Relaxed structures: Fm-3m Al(110) on Cmcm InPO4(112)

5 cells of Al(110) on 1 of InPO4(112), with [1-12] along [1-10]; the film is strained by −0.3% and −4.3% in the plane and +2.9% along its normal. The learned potential PET-MAD placed the film on the substrate, for up to three pairs of terminations. DFT then relaxed up to 6 Å on each side of the interface, with the rest of the substrate held and the rest of the film rigid, and the same atoms of each slab alone.

The interface (45 Al, 14 In, 56 O and 14 P atoms), relaxed in r2SCAN+rVV10:
129
Lattice="4.7832 0 0 1.1544 11.1517 0 0 0 44.8" pbc="T T F"
O 3.826 5.904 6.616
O 5.574 7.843 6.564
O 3.449 2.32 7.169
O 5.493 11.113 7.205
P 4.383 7.202 7.298
O 3.388 8.352 7.474
In 1.668 9.379 7.703
In 4.026 4.188 7.776
P 3.593 1.03 8.043
O 2.212 0.46 8.428
O 1.129 3.876 8.61
O 4.908 6.69 8.651
O 4.333 1.461 9.313
O 3.198 4.528 9.715
O 1.635 9.83 9.815
P 1.704 4.117 10.01
O 2.466 7.53 10.092
In 1.203 0.744 10.313
In 4.138 6.345 10.518
O 1.09 5.21 10.849
P 1.765 8.633 10.837
O 1.687 2.832 10.88
O 5.103 8.193 11.211
O 2.849 0.166 11.434
O 2.428 9.131 12.1
O 0.184 1.054 12.391
O 3.543 6.422 12.55
P 3.503 0.617 12.726
O 4.242 4.049 12.743
In 1.155 2.9 13.113
In 4.123 8.475 13.113
O 2.85 1.75 13.483
P 3.589 5.182 13.501
O 4.704 10.528 13.677
O 2.125 4.745 13.836
O 1.036 7.819 14.127
O 4.242 5.619 14.792
O 3.153 8.693 15.083
O 0.574 2.91 15.242
O 1.273 0.536 15.435
P 1.689 8.256 15.418
In 1.155 4.963 15.805
In 4.123 10.538 15.805
P 0.62 1.669 16.193
O 1.036 9.389 16.175
O 1.735 7.016 16.369
O 3.939 1.232 16.528
O 2.85 4.306 16.819
O 1.273 2.106 17.484
O 4.967 5.181 17.775
O 3.543 10.549 17.934
P 3.503 4.744 18.11
O 4.242 8.175 18.127
In 2.969 1.45 18.497
In 1.155 7.026 18.497
O 2.85 5.876 18.867
P 3.589 9.308 18.885
O 3.549 3.503 19.061
O 2.125 8.871 19.22
O 4.664 0.794 19.511
O 4.167 9.709 20.234
O 2.009 1.73 20.423
O 5.44 7.103 20.638
P 0.568 1.249 20.788
O 1.245 4.68 20.756
In 1.178 9.185 21.124
In 2.985 3.578 21.18
O 4.663 2.344 21.566
P 0.609 5.801 21.555
O 1.867 11.13 21.699
O 3.915 5.415 21.846
O 1.261 6.174 22.86
O 2.459 3.483 23.246
O 5.711 9.24 23.172
O 3.663 7.811 23.375
O 3.252 1.109 23.642
In 0.452 0.135 24.031
In 2.988 5.803 24.001
P 4.734 8.524 24.152
P 3.015 2.47 24.261
O 4.289 3.087 24.895
O 4.154 9.661 25.026
O 0.792 7.625 25.082
O 2.006 2.351 25.433
Al 1.435 1.045 26.553
Al 4.553 3.35 26.653
Al 2.924 5.576 26.76
Al 1.167 7.707 26.825
Al 4.208 10.019 26.782
Al 3.89 1.112 28.091
Al 2.198 3.339 28.23
Al 5.284 5.495 28.181
Al 3.568 7.781 28.231
Al 1.841 9.993 28.158
Al 1.46 1.075 29.617
Al 4.583 3.311 29.711
Al 2.892 5.551 29.716
Al 1.186 7.773 29.719
Al 4.285 10.039 29.69
Al 3.859 1.089 31.172
Al 2.178 3.3 31.182
Al 5.275 5.551 31.203
Al 3.599 7.791 31.192
Al 1.905 10.025 31.179
Al 1.47 1.087 32.691
Al 4.571 3.317 32.691
Al 2.888 5.548 32.691
Al 1.206 7.778 32.691
Al 4.307 10.008 32.691
Al 3.862 1.084 34.155
Al 2.18 3.314 34.155
Al 5.281 5.545 34.155
Al 3.598 7.775 34.155
Al 1.916 10.005 34.155
Al 1.474 1.084 35.578
Al 4.575 3.314 35.578
Al 2.893 5.545 35.578
Al 1.211 7.775 35.578
Al 4.311 10.005 35.578
Al 3.867 1.081 37.054
Al 2.184 3.312 37.054
Al 5.285 5.542 37.054
Al 3.603 7.772 37.054
Al 1.921 10.003 37.054
Al 1.478 1.08 38.449
Al 4.579 3.311 38.449
Al 2.897 5.541 38.449
Al 1.214 7.771 38.449
Al 4.315 10.002 38.449

The slab of Cmcm InPO4(112) alone (14 In, 56 O and 14 P atoms), relaxed in r2SCAN+rVV10:
84
Lattice="4.7832 0 0 1.1544 11.1517 0 0 0 32" pbc="T T F"
O 5.574 7.843 6.613
O 3.826 5.904 6.664
O 3.449 2.32 7.217
P 4.383 7.202 7.346
O 5.493 11.113 7.253
O 3.388 8.352 7.523
In 4.026 4.188 7.824
In 1.668 9.379 7.751
P 3.593 1.03 8.091
O 2.212 0.46 8.477
O 1.129 3.876 8.658
O 4.908 6.69 8.7
O 4.333 1.461 9.362
O 3.198 4.528 9.764
O 1.635 9.83 9.864
P 1.704 4.117 10.059
O 2.466 7.53 10.14
In 1.203 0.744 10.361
In 4.138 6.345 10.566
O 1.687 2.832 10.928
O 1.09 5.21 10.897
P 1.765 8.633 10.885
O 5.103 8.193 11.259
O 2.849 0.166 11.482
O 2.428 9.131 12.148
O 0.184 1.054 12.439
O 3.543 6.422 12.598
P 3.503 0.617 12.774
O 4.242 4.049 12.792
In 1.155 2.9 13.162
In 4.123 8.475 13.162
O 2.85 1.75 13.532
P 3.589 5.182 13.549
O 4.704 10.528 13.725
O 2.125 4.745 13.884
O 1.036 7.819 14.175
O 4.242 5.619 14.84
O 3.153 8.693 15.131
O 0.574 2.91 15.291
O 1.273 0.536 15.484
P 1.689 8.256 15.466
In 1.155 4.963 15.854
In 4.123 10.538 15.854
P 0.62 1.669 16.241
O 1.036 9.389 16.224
O 1.735 7.016 16.417
O 3.939 1.232 16.576
O 2.85 4.306 16.867
O 1.273 2.106 17.532
O 4.967 5.181 17.823
O 3.543 10.549 17.983
P 3.503 4.744 18.158
O 4.242 8.175 18.176
In 2.969 1.45 18.546
In 1.155 7.026 18.546
O 2.85 5.876 18.916
P 3.589 9.308 18.933
O 3.549 3.503 19.109
O 2.125 8.871 19.268
O 4.664 0.794 19.559
O 4.236 9.741 20.235
O 2.006 1.734 20.414
P 0.564 1.295 20.804
O 5.408 7.082 20.762
O 1.231 4.686 20.903
In 2.939 3.531 21.206
In 1.149 9.225 21.334
O 4.677 2.43 21.53
P 5.347 5.812 21.649
O 0.72 0.133 21.841
O 3.838 5.413 21.903
O 2.711 8.401 22.436
O 2.366 2.667 23.057
O 1.074 6.08 23.072
O 4.849 9.554 23.115
P 3.503 9.042 23.615
In 3.037 6.115 23.78
In 1.09 0.946 23.89
O 4.548 2.407 24.35
O 2.753 10.165 24.34
P 3.097 2.852 24.452
O 3.675 7.842 24.605
O 3.072 4.351 24.817
O 2.303 1.92 25.356

The strained slab of Fm-3m Al(110) alone (45 Al atoms), relaxed in r2SCAN+rVV10:
45
Lattice="4.7832 0 0 1.1544 11.1517 0 0 0 25.6" pbc="T T F"
Al 1.451 1.097 6.928
Al 4.552 3.328 6.928
Al 2.869 5.558 6.928
Al 1.187 7.788 6.928
Al 4.288 10.019 6.928
Al 3.843 1.097 8.341
Al 2.16 3.328 8.341
Al 5.261 5.558 8.341
Al 3.579 7.788 8.341
Al 1.896 10.019 8.341
Al 1.451 1.098 9.815
Al 4.551 3.328 9.815
Al 2.869 5.559 9.815
Al 1.187 7.789 9.815
Al 4.287 10.019 9.815
Al 3.842 1.098 11.306
Al 2.159 3.329 11.306
Al 5.26 5.559 11.306
Al 3.578 7.789 11.306
Al 1.895 10.02 11.306
Al 1.45 1.099 12.799
Al 4.55 3.329 12.799
Al 2.868 5.559 12.799
Al 1.186 7.79 12.799
Al 4.286 10.02 12.799
Al 3.842 1.096 14.264
Al 2.16 3.326 14.264
Al 5.261 5.556 14.264
Al 3.578 7.787 14.264
Al 1.896 10.017 14.264
Al 1.454 1.096 15.687
Al 4.555 3.326 15.687
Al 2.873 5.556 15.687
Al 1.19 7.787 15.687
Al 4.291 10.017 15.687
Al 3.846 1.093 17.162
Al 2.164 3.324 17.162
Al 5.265 5.554 17.162
Al 3.583 7.784 17.162
Al 1.9 10.014 17.162
Al 1.458 1.092 18.558
Al 4.559 3.322 18.558
Al 2.876 5.553 18.558
Al 1.194 7.783 18.558
Al 4.295 10.013 18.558
